Relaxed surfaces of Ta2Zr2AsC3 (P63/mmc)

Miller indices refer to the conventional cell with roughly a = 3.3 Å, c = 22.9 Å. A slab's termination, or an adsorbate's site, needn't be the most stable one. Unless it was free, the lattice is the bulk crystal's, which may come from another functional.

A (0001) slab with As beyond the crystal's formula (As3C6Ta4Zr4), relaxed in PBEsol:
17
Lattice="3.2737 0 0 -1.6369 2.8351 0 0 0 37.8866" pbc="T T F"
As 1.637 0.945 7.397
Ta 0 0 9.355
C 0 1.89 10.464
Zr 1.637 0.945 11.925
C 0 0 13.218
Zr 0 1.89 14.575
C 1.637 0.945 15.982
Ta 0 0 17.083
As 0 1.89 18.943
Ta 0 0 20.804
C 1.637 0.945 21.904
Zr 0 1.89 23.312
C 0 0 24.668
Zr 1.637 0.945 25.962
C 0 1.89 27.423
Ta 0 0 28.531
As 1.637 0.945 30.489
